Relaxed structures: P63/mmc MnTe(10-12) on Fd-3m Si(110)

3 cells of MnTe(10-12) on 6 of Si(110), with [4-2-2-3] along [001]; the film is strained by +4.5% and +0.1% in the plane and −1.7% along its normal. The learned potential PET-MAD placed the film on the substrate, for up to three pairs of terminations. DFT then relaxed up to 6 Å on each side of the interface, with the rest of the substrate held and the rest of the film rigid, and the same atoms of each slab alone.

The interface (12 H, 60 Mn, 144 Si and 60 Te atoms), relaxed in r2SCAN+rVV10:
276
Lattice="0 10.862 0 -11.5209 -5.431 0 0 0 60.48" pbc="T T F"
H -11.513 -3.208 6.542
H -7.673 -3.208 6.542
H -9.589 -0.851 6.542
H -5.749 -0.851 6.542
H -1.909 -0.851 6.542
H -11.513 2.223 6.542
H -7.673 2.223 6.542
H -3.832 2.223 6.542
H -9.589 4.58 6.542
H -5.749 4.58 6.542
H -1.909 4.58 6.542
H -3.832 7.654 6.542
Si -11.513 -4.076 7.758
Si -9.593 0.02 7.757
Si -5.753 0.02 7.757
Si -1.913 0.02 7.757
Si -11.513 1.355 7.758
Si -7.672 1.355 7.758
Si -3.832 1.355 7.758
Si -9.593 5.451 7.757
Si -5.753 5.451 7.757
Si -1.913 5.451 7.757
Si -7.672 6.786 7.758
Si -3.832 6.786 7.758
Si -11.515 -2.708 9.658
Si -7.675 -2.708 9.658
Si -9.594 -1.354 9.656
Si -5.754 -1.354 9.656
Si -11.515 2.723 9.658
Si -7.675 2.723 9.658
Si -3.834 2.723 9.658
Si -9.594 4.077 9.656
Si -5.754 4.077 9.656
Si -1.914 4.077 9.656
Si -3.834 8.154 9.658
Si -1.914 9.508 9.656
Si -11.517 -4.072 11.57
Si -9.599 0.004 11.572
Si -5.758 0.004 11.572
Si -1.918 0.004 11.572
Si -11.517 1.359 11.57
Si -7.677 1.359 11.57
Si -3.836 1.359 11.57
Si -9.599 5.435 11.572
Si -5.758 5.435 11.572
Si -1.918 5.435 11.572
Si -7.677 6.79 11.57
Si -3.836 6.79 11.57
Si -7.681 -2.716 13.485
Si -9.601 -1.358 13.485
Si -5.76 -1.358 13.485
Si -7.681 2.715 13.485
Si -3.84 2.715 13.485
Si 0 2.716 13.485
Si -9.601 4.073 13.485
Si -5.76 4.073 13.485
Si -1.92 4.073 13.485
Si -3.84 8.146 13.485
Si 0 8.146 13.485
Si -1.92 9.504 13.485
Si -9.601 0 15.405
Si -5.76 0 15.405
Si -1.92 0 15.405
Si -7.681 1.358 15.405
Si -3.84 1.358 15.405
Si 0 1.358 15.405
Si -9.601 5.431 15.405
Si -5.76 5.431 15.405
Si -1.92 5.431 15.405
Si -7.681 6.789 15.405
Si -3.84 6.789 15.405
Si 0 6.789 15.405
Si -7.681 -2.716 17.325
Si -9.601 -1.358 17.325
Si -5.76 -1.358 17.325
Si -7.681 2.715 17.325
Si -3.84 2.715 17.325
Si 0 2.716 17.325
Si -9.601 4.073 17.325
Si -5.76 4.073 17.325
Si -1.92 4.073 17.325
Si -3.84 8.146 17.325
Si 0 8.146 17.325
Si -1.92 9.504 17.325
Si -9.601 0 19.245
Si -5.76 0 19.245
Si -1.92 0 19.245
Si -7.681 1.358 19.245
Si -3.84 1.358 19.245
Si 0 1.358 19.245
Si -9.601 5.431 19.245
Si -5.76 5.431 19.245
Si -1.92 5.431 19.245
Si -7.681 6.789 19.245
Si -3.84 6.789 19.245
Si 0 6.789 19.245
Si -7.681 -2.716 21.165
Si -9.601 -1.358 21.165
Si -5.76 -1.358 21.165
Si -7.681 2.715 21.165
Si -3.84 2.715 21.165
Si 0 2.715 21.165
Si -9.601 4.073 21.165
Si -5.76 4.073 21.165
Si -1.92 4.073 21.165
Si -3.84 8.146 21.165
Si 0 8.146 21.165
Si -1.92 9.504 21.165
Si -9.601 0 23.086
Si -5.76 0 23.086
Si -1.92 0 23.086
Si -7.681 1.358 23.086
Si -3.84 1.358 23.086
Si 0 1.358 23.086
Si -9.601 5.431 23.086
Si -5.76 5.431 23.086
Si -1.92 5.431 23.086
Si -7.681 6.789 23.086
Si -3.84 6.789 23.086
Si 0 6.789 23.086
Si -11.512 -2.707 25.014
Si -7.687 -2.698 24.977
Si -5.759 -1.356 25.025
Si -9.594 -1.341 25.026
Si -7.684 2.718 25.034
Si -3.84 2.688 25.032
Si -5.744 4.048 24.981
Si -9.613 4.075 25.039
Si -1.929 4.062 25.015
Si -0.001 8.127 25.023
Si -3.827 8.164 25.011
Si -1.914 9.534 25.042
Si -5.716 5.471 26.833
Si -7.673 6.73 26.823
Si -11.492 1.268 26.904
Si -1.948 5.43 26.934
Si -11.517 -4.038 26.954
Si -9.527 -0.053 27.004
Si -5.776 0.002 26.969
Si -1.936 0.072 26.972
Si -7.674 1.362 26.983
Si -3.906 1.398 27.018
Si -9.618 5.424 26.984
Si -3.812 6.85 26.954
Si -7.603 -2.837 28.739
Si -11.5 -2.561 28.787
Si -5.683 -1.48 28.798
Si -11.497 2.557 28.831
Si -7.724 2.805 28.839
Si -2.066 3.973 28.778
Si -5.834 4.163 28.757
Si -1.83 9.451 28.76
Si -9.664 4.06 28.916
Si -9.5 -1.357 29.002
Si -3.744 8.108 28.955
Si -3.979 2.652 29.052
Te -6.692 6.111 30.476
Mn -0.021 9.984 30.558
Te -11.04 -3.708 30.965
Mn -0.381 6.764 30.968
Te -2.337 4.943 31.113
Te -5.799 -0.643 31.283
Mn -8.391 3.861 31.253
Mn -4.037 7.172 31.274
Mn -8.615 -1.146 31.374
Mn -4.416 1.772 31.429
Te -9.409 1.388 31.998
Te -1.736 8.756 32.181
Te -6.186 3.173 33.183
Te -9.976 4.986 33.419
Te -2.523 1.394 33.452
Mn -11.318 -3.168 33.762
Mn -3.446 4.036 33.844
Mn -7.347 5.845 33.85
Mn -7.559 0.557 33.919
Mn -11.277 2.286 33.941
Te -8.547 -2.175 34.035
Mn -3.583 -1.29 34.006
Te -4.687 6.871 34.077
Te -0.788 5.079 34.325
Te -5.462 -0.17 35.725
Te -9.207 1.69 35.876
Te -1.553 8.912 35.889
Mn -6.522 -2.826 36.192
Mn -10.363 -1.016 36.192
Mn -2.68 0.794 36.192
Mn -6.52 2.604 36.192
Mn -10.361 4.415 36.192
Mn -2.682 6.225 36.192
Te -11.491 -3.693 36.595
Te -3.811 3.548 36.595
Te -7.651 5.358 36.595
Te -8.349 -1.688 38.165
Te -0.668 5.553 38.165
Te -4.508 7.364 38.165
Mn -9.48 -4.366 38.568
Mn -5.638 -0.746 38.567
Mn -9.478 1.064 38.567
Mn -1.799 2.875 38.568
Mn -5.64 4.686 38.568
Mn -1.797 8.306 38.567
Te -2.928 0.198 38.97
Te -6.768 2.008 38.97
Te -10.609 3.819 38.97
Te -11.306 -3.228 40.54
Te -3.626 4.013 40.54
Te -7.466 5.824 40.54
Mn -8.595 -2.286 40.942
Mn -4.757 1.335 40.943
Mn -8.597 3.146 40.943
Mn -0.914 4.955 40.942
Mn -4.755 6.766 40.942
Mn -0.916 10.387 40.943
Te -5.886 -1.342 41.345
Te -9.726 0.468 41.345
Te -2.045 7.71 41.345
Te -2.743 0.663 42.915
Te -6.583 2.473 42.915
Te -10.424 4.284 42.915
Mn -7.714 -0.204 43.318
Mn -0.032 1.605 43.317
Mn -3.872 3.416 43.317
Mn -7.712 5.226 43.317
Mn -0.034 7.037 43.318
Mn -3.874 8.847 43.318
Te -8.843 -2.882 43.72
Te -1.162 4.36 43.72
Te -5.003 6.17 43.72
Te -5.7 -0.877 45.29
Te -9.541 0.934 45.29
Te -1.86 8.175 45.29
Mn -10.672 -1.744 45.693
Mn -2.989 0.065 45.693
Mn -6.829 1.876 45.693
Mn -10.67 3.686 45.693
Mn -2.991 5.497 45.693
Mn -6.831 7.307 45.693
Te -0.28 1.009 46.095
Te -4.12 2.82 46.095
Te -7.96 4.63 46.095
Te -8.658 -2.417 47.665
Te -0.977 4.825 47.665
Te -4.818 6.635 47.665
Mn -5.947 -1.475 48.068
Mn -9.787 0.336 48.068
Mn -2.108 2.147 48.068
Mn -5.949 3.957 48.068
Mn -9.789 5.767 48.068
Mn -2.106 7.577 48.068
Te -3.237 -0.53 48.471
Te -7.077 1.28 48.471
Te -10.918 3.09 48.471
Te -0.108 1.504 50.11
Te -3.948 3.314 50.11
Te -7.789 5.124 50.11
Mn -8.937 -3.056 50.631
Mn -1.256 4.185 50.631
Mn -5.096 5.995 50.631
Mn -5.029 0.696 50.686
Mn -8.869 2.507 50.686
Mn -1.189 9.748 50.686
Te -6.178 -2.006 50.937
Te -10.019 -0.195 50.937
Te -2.338 7.046 50.937
Mn -7.948 -0.771 52.748
Mn -0.267 6.47 52.748
Mn -4.107 8.28 52.748
Te -2.988 0.023 52.812
Te -6.828 1.833 52.812
Te -10.668 3.644 52.812
Mn -0.303 1.427 52.949
Mn -4.143 3.237 52.949
Mn -7.983 5.048 52.949
Te -9.141 -3.314 53.56
Te -1.46 3.927 53.56
Te -5.301 5.737 53.56

The strained slab of P63/mmc MnTe(10-12) alone (60 Mn and 60 Te atoms), relaxed in r2SCAN+rVV10:
120
Lattice="0 10.862 0 -11.5209 -5.431 0 0 0 36" pbc="T T F"
Te -10.898 -2.677 6.799
Te -3.215 4.558 6.798
Te -7.055 6.373 6.798
Mn -8.176 -1.979 7.373
Mn -0.494 5.268 7.373
Mn -4.331 7.066 7.372
Te -5.622 -0.506 7.464
Te -9.46 1.307 7.463
Te -1.78 8.542 7.461
Mn -0.607 0.281 7.575
Mn -4.449 2.091 7.577
Mn -8.287 3.905 7.576
Te -2.408 1.433 9.3
Te -6.248 3.246 9.302
Te -10.089 5.057 9.301
Mn -3.599 -1.282 9.473
Mn -7.439 0.53 9.475
Mn -11.278 2.341 9.476
Mn -11.166 -2.967 9.61
Mn -3.484 4.273 9.61
Mn -7.325 6.085 9.61
Te -8.475 -2.095 10.121
Te -0.794 5.146 10.121
Te -4.634 6.956 10.121
Te -5.344 -0.081 11.619
Te -9.184 1.73 11.62
Te -1.504 8.971 11.619
Mn -6.478 -2.731 12.08
Mn -10.318 -0.92 12.08
Mn -2.636 0.889 12.079
Mn -6.476 2.7 12.079
Mn -10.316 4.51 12.079
Mn -2.638 6.321 12.08
Te -11.447 -3.598 12.482
Te -3.767 3.644 12.482
Te -7.607 5.454 12.482
Te -8.305 -1.593 14.052
Te -0.624 5.649 14.052
Te -4.464 7.459 14.052
Mn -9.435 -4.271 14.455
Mn -5.593 -0.651 14.455
Mn -9.433 1.16 14.455
Mn -1.755 2.971 14.455
Mn -5.595 4.781 14.455
Mn -1.753 8.401 14.455
Te -2.884 0.293 14.857
Te -6.724 2.104 14.857
Te -10.564 3.914 14.857
Te -11.262 -3.133 16.427
Te -3.581 4.109 16.427
Te -7.422 5.919 16.427
Mn -8.551 -2.19 16.83
Mn -0.872 -0.379 16.83
Mn -4.712 1.431 16.83
Mn -8.553 3.241 16.83
Mn -0.87 5.051 16.83
Mn -4.71 6.861 16.83
Te -5.841 -1.246 17.233
Te -9.681 0.564 17.233
Te -2.001 7.805 17.233
Te -2.699 0.759 18.802
Te -6.539 2.569 18.802
Te -10.379 4.379 18.802
Mn -11.508 -3.73 19.205
Mn -7.67 -0.109 19.205
Mn -11.51 1.701 19.205
Mn -3.828 3.511 19.205
Mn -7.668 5.321 19.205
Mn -3.83 8.943 19.205
Te -8.799 -2.786 19.608
Te -1.118 4.455 19.608
Te -4.958 6.265 19.608
Te -5.656 -0.781 21.178
Te -9.496 1.029 21.178
Te -1.816 8.27 21.178
Mn -10.627 -1.649 21.58
Mn -2.945 0.161 21.58
Mn -6.785 1.971 21.58
Mn -10.625 3.782 21.58
Mn -2.947 5.593 21.58
Mn -6.787 7.403 21.58
Te -0.235 1.105 21.983
Te -4.076 2.915 21.983
Te -7.916 4.726 21.983
Te -8.614 -2.321 23.553
Te -0.933 4.92 23.553
Te -4.773 6.731 23.553
Mn -5.902 -1.379 23.955
Mn -9.742 0.431 23.955
Mn -2.064 2.242 23.956
Mn -5.904 4.053 23.956
Mn -9.745 5.863 23.956
Mn -2.062 7.673 23.955
Te -3.193 -0.435 24.358
Te -7.033 1.375 24.358
Te -10.873 3.186 24.358
Te -0.064 1.599 25.997
Te -3.904 3.409 25.997
Te -7.744 5.22 25.997
Mn -8.892 -2.961 26.519
Mn -1.212 4.28 26.519
Mn -5.052 6.091 26.519
Mn -4.985 0.792 26.573
Mn -8.825 2.602 26.573
Mn -1.144 9.844 26.573
Te -6.134 -1.91 26.825
Te -9.975 -0.1 26.825
Te -2.294 7.142 26.825
Mn -7.904 -0.676 28.636
Mn -0.223 6.566 28.636
Mn -4.063 8.376 28.636
Te -2.944 0.118 28.699
Te -6.784 1.929 28.699
Te -10.624 3.739 28.699
Mn -0.258 1.523 28.837
Mn -4.099 3.333 28.837
Mn -7.939 5.143 28.837
Te -9.097 -3.219 29.447
Te -1.416 4.022 29.447
Te -5.256 5.833 29.447
